Relaxed structures from a DFT study of Zn at the Σ5 (210)[001] symmetric tilt grain boundary in fcc Rh

They can include metastable forms and reference structures, such as a clean host or a free molecule. Learned potentials proposed many of the starting structures, and made any amorphous part.

A bicrystal and its third vector (Rh149Zn), relaxed in r2SCAN:
150
Lattice="9.5015 -4.2492 0.0006 0 8.4984 -0.0011 0.0002 -0.0034 26.2265" pbc="T T T"
Rh 6.649 -1.631 1.147
Rh 0.947 2.62 1.147
Rh 4.746 2.618 1.146
Rh 8.549 2.616 1.147
Rh 2.846 6.865 1.147
Rh 8.55 -3.363 1.786
Rh 2.847 0.887 1.785
Rh 6.648 0.886 1.785
Rh 0.948 5.135 1.794
Rh 4.748 5.135 1.785
Rh 4.748 -0.813 2.694
Rh 8.548 -0.815 2.698
Rh 2.848 3.434 2.698
Rh 6.648 3.436 2.693
Rh 0.947 7.682 2.695
Rh 6.647 -2.533 3.579
Rh 0.948 1.712 3.574
Rh 4.749 1.716 3.578
Rh 8.549 1.715 3.578
Rh 2.848 5.964 3.578
Rh 2.847 0.034 4.376
Rh 6.649 0.033 4.377
Rh 0.947 4.279 4.387
Rh 4.747 4.282 4.377
Rh 8.549 4.284 4.376
Rh 4.747 -1.67 5.245
Rh 2.85 2.577 5.25
Rh 6.65 2.579 5.244
Rh 0.947 6.829 5.248
Rh 8.547 -1.672 5.251
Rh 0.947 0.887 6.132
Rh 4.745 0.886 6.121
Rh 8.548 0.882 6.13
Rh 2.849 5.131 6.13
Rh 6.651 5.135 6.121
Rh 2.845 -0.801 6.91
Rh 6.642 -0.801 6.918
Rh 0.947 3.447 6.911
Rh 4.754 3.448 6.917
Rh 8.551 3.448 6.909
Rh 8.552 -2.502 7.804
Rh 2.845 1.748 7.803
Rh 6.652 1.75 7.786
Rh 0.947 5.998 7.794
Rh 4.745 5.999 7.786
Rh 4.753 0.043 8.647
Rh 6.643 4.292 8.647
Rh 8.545 0.042 8.67
Rh 0.947 0.056 8.682
Rh 2.852 4.291 8.67
Rh 6.646 -1.644 9.459
Rh 0.947 2.621 9.457
Rh 4.751 2.605 9.458
Rh 8.551 2.615 9.455
Rh 2.846 6.864 9.455
Rh 6.637 0.899 10.335
Rh 4.759 5.148 10.335
Rh 8.546 -3.371 10.362
Rh 2.851 0.878 10.361
Rh 0.947 5.116 10.354
Rh 8.517 -0.801 11.242
Rh 2.88 3.448 11.241
Rh 0.948 7.663 11.229
Rh 4.748 -0.81 11.253
Rh 6.649 3.44 11.252
Zn 0.946 1.76 11.847
Rh 6.653 -2.528 11.896
Rh 4.742 1.722 11.895
Rh 8.538 1.724 11.893
Rh 2.856 5.973 11.893
Rh 2.858 -0.017 13.099
Rh 6.641 -0.009 13.089
Rh 0.951 4.222 13.081
Rh 4.763 4.24 13.088
Rh 8.546 4.233 13.098
Rh 0.954 1.625 14.225
Rh 6.653 -2.608 14.26
Rh 4.757 1.642 14.259
Rh 8.557 1.634 14.257
Rh 2.853 5.884 14.257
Rh 4.753 -0.88 14.9
Rh 8.557 -0.882 14.879
Rh 2.852 3.367 14.878
Rh 6.655 3.369 14.899
Rh 0.953 7.62 14.882
Rh 8.562 -3.431 15.789
Rh 2.847 0.818 15.788
Rh 6.653 0.821 15.806
Rh 0.954 5.063 15.8
Rh 4.756 5.071 15.806
Rh 6.653 -1.708 16.686
Rh 0.953 2.536 16.679
Rh 4.756 2.541 16.685
Rh 8.557 2.539 16.687
Rh 2.852 6.788 16.687
Rh 0.954 -0.027 17.481
Rh 4.75 -0.026 17.483
Rh 8.554 -0.031 17.477
Rh 2.855 4.218 17.476
Rh 6.659 4.223 17.482
Rh 2.854 1.675 18.35
Rh 8.555 -2.574 18.351
Rh 6.655 1.676 18.354
Rh 0.954 5.923 18.352
Rh 4.754 5.925 18.354
Rh 2.853 -0.879 19.235
Rh 6.653 -0.879 19.234
Rh 0.954 3.367 19.221
Rh 4.756 3.37 19.233
Rh 8.555 3.37 19.234
Rh 0.954 0.806 20.014
Rh 4.753 0.806 20.015
Rh 8.555 0.805 20.012
Rh 2.854 5.054 20.012
Rh 6.656 5.056 20.015
Rh 4.755 -1.745 20.901
Rh 8.556 -1.746 20.899
Rh 2.853 2.504 20.898
Rh 6.654 2.504 20.9
Rh 0.954 6.753 20.899
Rh 2.853 -0.043 21.771
Rh 6.654 -0.042 21.77
Rh 0.954 4.205 21.763
Rh 4.755 4.207 21.769
Rh 8.555 4.206 21.769
Rh 6.655 -2.608 22.564
Rh 0.953 1.641 22.562
Rh 4.753 1.641 22.563
Rh 8.555 1.64 22.561
Rh 2.854 5.889 22.561
Rh 8.555 -0.884 23.449
Rh 2.854 3.365 23.448
Rh 4.754 -0.883 23.453
Rh 6.655 3.366 23.452
Rh 0.954 7.614 23.45
Rh 8.556 -3.429 24.359
Rh 2.852 0.82 24.358
Rh 6.654 0.82 24.358
Rh 0.953 5.069 24.354
Rh 4.754 5.069 24.358
Rh 6.657 -1.715 25.005
Rh 0.954 2.535 25.004
Rh 4.753 2.534 25.004
Rh 8.556 2.533 25.005
Rh 2.854 6.782 25.005
Rh 0.95 0.006 26.19
Rh 4.751 0.008 26.194
Rh 8.553 0.008 26.193
Rh 2.849 4.257 26.193
Rh 6.651 4.257 26.194

A bicrystal and its third vector (Rh59Zn), relaxed in r2SCAN:
60
Lattice="5.7009 -4.2492 0.0003 1.9003 4.2492 -0.0017 -0.0048 -0.0085 26.1885" pbc="T T T"
Rh 6.653 -1.581 1.15
Rh 2.851 -1.582 1.15
Rh 4.753 -3.325 1.788
Rh 2.852 0.925 1.782
Rh 4.752 -0.773 2.692
Rh 2.852 3.476 2.698
Rh 0.949 1.758 3.57
Rh 4.755 1.759 3.572
Rh 2.851 0.08 4.381
Rh 6.654 0.076 4.383
Rh 4.752 -1.626 5.244
Rh 2.853 2.625 5.248
Rh 0.954 0.927 6.126
Rh 4.751 0.936 6.116
Rh 2.865 -0.755 6.92
Rh 6.643 -0.751 6.911
Rh 4.758 -2.465 7.8
Rh 2.847 1.8 7.787
Rh 4.76 0.079 8.644
Rh 0.948 0.097 8.677
Rh 6.66 -1.595 9.449
Rh 2.846 -1.586 9.456
Rh 2.866 0.936 10.338
Rh 4.744 -3.342 10.367
Rh 4.723 -0.761 11.237
Rh 2.879 3.49 11.22
Zn 0.954 1.804 11.835
Rh 4.751 1.782 11.884
Rh 6.639 -0.062 13.082
Rh 2.851 -0.032 13.113
Rh 0.94 1.573 14.204
Rh 4.743 1.578 14.239
Rh 2.838 3.32 14.836
Rh 4.745 -0.932 14.854
Rh 4.75 -3.492 15.76
Rh 2.835 0.766 15.768
Rh 6.642 -1.77 16.65
Rh 2.841 -1.766 16.656
Rh 0.94 -0.09 17.446
Rh 4.741 -0.087 17.444
Rh 4.741 -2.633 18.319
Rh 2.842 1.615 18.321
Rh 2.841 -0.94 19.2
Rh 6.641 -0.942 19.191
Rh 0.938 0.744 19.975
Rh 4.742 0.744 19.977
Rh 4.741 -1.804 20.867
Rh 2.84 2.446 20.867
Rh 2.84 -0.102 21.738
Rh 6.641 -0.104 21.733
Rh 0.939 1.58 22.524
Rh 4.741 1.58 22.524
Rh 4.741 -0.939 23.418
Rh 2.839 3.311 23.418
Rh 4.74 -3.484 24.325
Rh 2.84 0.764 24.325
Rh 2.839 -1.785 24.975
Rh 6.639 -1.783 24.974
Rh 0.94 -0.005 26.164
Rh 4.743 0 26.167

A bicrystal and its third vector (Rh29Zn), relaxed in r2SCAN:
30
Lattice="3.8006 0 -0.0001 -1.9003 4.2492 -0.0064 -0.0006 -0.0396 26.138" pbc="T T T"
Rh 0.949 2.68 1.153
Rh 2.849 0.935 1.79
Rh -0.951 3.489 2.696
Rh 0.949 1.77 3.57
Rh 2.849 0.088 4.394
Rh -0.951 2.637 5.244
Rh 0.949 0.944 6.119
Rh 0.949 3.511 6.933
Rh 2.849 1.806 7.789
Rh 0.949 0.095 8.662
Rh 0.949 2.669 9.465
Rh 2.849 0.925 10.342
Rh -0.952 3.535 11.215
Zn 0.949 1.819 11.825
Rh 0.948 4.145 13.081
Rh 0.948 1.511 14.173
Rh -0.952 3.259 14.79
Rh 2.849 0.693 15.711
Rh 0.948 2.414 16.604
Rh -0.952 4.094 17.394
Rh 2.849 1.548 18.271
Rh 0.948 3.24 19.143
Rh 0.948 0.675 19.927
Rh -0.952 2.377 20.817
Rh 0.948 4.076 21.687
Rh 0.948 1.51 22.474
Rh -0.952 3.238 23.369
Rh 2.848 0.694 24.275
Rh 0.948 2.393 24.927
Rh -0.952 4.183 26.111
